Relaxed structures from a DFT study of a free-standing (100) film of 8 cation layers cut from tetragonal (P42/nmc) ZrO2; indexed on a 3.6 × 3.6 × 5.2 Å cell, with 1 × (O replaced by 2 Cl) on each face per 37 Å² cell

They can include metastable forms, forms that only their symmetry keeps from distorting, and reference structures, such as a clean host or a free molecule. Many lattices were held, and may come from another functional. Learned potentials proposed many of the starting structures, and made any amorphous part.

A film (4 Cl, 30 O and 16 Zr atoms), relaxed in r2SCAN+rVV10:
50
Lattice="5.2038 0 0 0 7.1895 0 0 0 31.3" pbc="T T F"
Cl 1.98 3.665 7.01
Cl 4.174 5.821 8.534
O 1.061 1.676 9.261
O 3.557 1.761 9.378
Zr 2.24 3.395 9.361
Zr 2.282 0.052 9.595
O 1.527 5.348 9.701
Zr 4.899 1.779 10.876
O 3.647 3.775 10.998
O 0.996 3.398 11.182
Zr 0.022 5.331 11.205
O 3.582 7.057 11.156
O 0.96 0.107 11.275
O 4.19 1.832 12.846
O 1.521 5.337 12.814
Zr 2.647 3.576 12.934
O 4.135 5.358 13.01
Zr 2.558 7.176 13.018
O 1.668 1.806 13.204
Zr 0.022 1.804 14.676
O 3.651 3.536 14.737
O 1.043 7.11 14.685
O 3.677 0.041 14.757
O 1.067 3.627 14.811
Zr 5.189 5.345 14.786
O 1.558 1.715 16.519
O 4.161 1.844 16.549
O 4.145 5.32 16.544
Zr 2.638 7.173 16.534
Zr 2.6 3.585 16.601
O 1.555 5.444 16.59
O 0.969 3.575 18.09
Zr 0.048 1.782 18.263
O 3.712 7.135 18.282
O 3.652 3.649 18.447
Zr 0.015 5.367 18.365
O 1.118 7.168 18.482
O 1.685 1.909 20.039
O 4.256 1.665 20.131
O 1.623 5.201 20.082
Zr 2.61 7.135 20.094
O 4.187 5.583 20.307
Zr 2.937 3.583 20.408
O 1.111 7.145 21.598
Zr 0.355 1.86 21.695
O 4.28 3.557 21.906
Zr 0.385 5.199 21.934
O 1.57 3.496 22.029
Cl 3.663 0.454 22.763
Cl 0.604 5.453 24.29
